Relaxed surfaces of BaCeO3 (Imma)

Miller indices refer to the conventional cell with roughly a = 6.2 Å, b = 8.8 Å, c = 6.3 Å. A slab's termination, or an adsorbate's site, needn't be the most stable one. Unless it was free, the lattice is the bulk crystal's, which may come from another functional.

A (101) slab (6 Ba, 6 Ce and 18 O atoms), relaxed in r2SCAN with the first 10 atoms held:
30
Lattice="6.2297 0 0 0.0461 6.2295 0 0 0 27.2667" pbc="T T F"
O 6.034 2.898 12.321
Ce 1.616 1.604 12.691
O 2.893 3.456 12.691
Ce 4.754 4.719 12.691
O 0.385 5.982 12.691
O 3.427 0.31 13.062
Ba 4.778 1.651 14.946
O 1.34 1.914 14.902
O 5.062 4.44 14.902
Ba 1.624 4.703 14.858
O 3.126 0.011 8.128
Ce 1.618 1.573 8.337
Ce 4.723 4.721 8.337
O 0.014 0.056 8.519
O 3.194 3.128 8.519
O 0.071 3.162 8.684
Ba 4.694 1.568 10.383
Ba 1.63 4.71 10.428
O 1.879 1.34 10.458
O 4.492 4.984 10.458
O 2.891 5.962 16.842
O 5.942 0.447 17.147
Ce 1.635 1.661 17.14
O 3.583 2.824 17.147
Ce 4.811 4.737 17.14
O 0.469 3.558 17.472
Ba 4.644 1.518 19.156
Ba 1.863 4.941 19.161
O 1.969 1.313 19.253
O 4.466 5.074 19.253

A (010) slab (6 Ba, 6 Ce and 18 O atoms), relaxed in r2SCAN with the first 10 atoms held:
30
Lattice="6.2213 0 0 0 6.2839 0 0 0 27.1864" pbc="T T F"
O 3.111 0.526 12.289
O 0 2.616 12.289
Ba 3.111 3.204 12.289
Ba 0 6.222 12.289
O 1.555 4.713 14.068
O 4.666 4.713 14.068
Ce 3.111 0 14.483
Ce 0 3.142 14.483
O 1.555 1.571 14.898
O 4.666 1.571 14.898
O 6.071 3.598 7.975
O 2.961 5.828 7.975
Ba 3.402 3.304 8.057
Ba 0.291 6.122 8.057
O 5.067 1.231 9.738
O 1.956 1.911 9.738
Ce 3.187 0.041 10.068
Ce 0.077 3.101 10.068
O 4.401 4.408 10.335
O 1.29 5.018 10.335
O 0 3.576 16.712
O 3.111 5.85 16.712
Ba 0 0.044 16.776
Ba 3.11 3.098 16.776
O 1.555 1.571 18.492
O 4.666 1.571 18.492
Ce 0 3.182 18.821
Ce 3.11 6.244 18.821
O 1.555 4.713 18.932
O 4.666 4.713 18.932

A (010) slab (12 Ba, 12 Ce and 36 O atoms), relaxed in r2SCAN:
60
Lattice="6.2213 0 0 0 12.5678 0 0 0 28.9661" pbc="T T F"
O 0 3.636 7.984
O 3.111 5.806 8
Ba 3.111 3.325 8.172
Ba 0 6.115 8.184
O 1.716 1.57 9.728
O 4.505 1.57 9.728
O 1.393 7.851 9.759
O 4.828 7.851 9.759
Ce 0 3.013 9.988
Ce 3.111 6.411 10.011
Ce 0 9.435 10.224
Ce 3.111 12.552 10.193
O 1.554 4.711 10.339
O 4.667 4.711 10.339
O 1.557 10.995 10.625
O 4.664 10.995 10.625
Ba 3.111 3.264 12.181
Ba 0 6.168 12.197
O 3.111 0.537 12.281
O 0 2.639 12.255
O 3.111 6.786 12.287
O 0 8.888 12.314
Ba 3.111 9.462 12.35
Ba 0 12.525 12.328
O 1.565 4.697 14.037
O 4.656 4.697 14.037
O 1.546 11.012 14.09
O 4.675 11.012 14.09
Ce 0 3.15 14.429
Ce 3.111 0 14.483
Ce 3.111 6.284 14.483
Ce 0 9.418 14.537
O 1.546 1.556 14.876
O 4.675 1.556 14.876
O 1.565 7.871 14.93
O 4.656 7.871 14.93
Ba 0 0.043 16.638
Ba 3.111 3.106 16.616
O 0 3.679 16.652
O 3.111 5.782 16.679
O 0 9.929 16.711
O 3.111 12.031 16.685
Ba 0 6.4 16.77
Ba 3.111 9.304 16.785
O 1.557 1.573 18.341
O 4.664 1.573 18.341
O 1.554 7.856 18.627
O 4.667 7.856 18.627
Ce 0 3.133 18.743
Ce 3.111 0.016 18.773
Ce 3.111 6.157 18.955
Ce 0 9.555 18.978
O 1.393 4.717 19.207
O 4.828 4.717 19.207
O 1.716 10.998 19.238
O 4.505 10.998 19.238
Ba 0 6.453 20.782
Ba 3.111 9.243 20.794
O 3.111 6.761 20.966
O 0 8.932 20.983
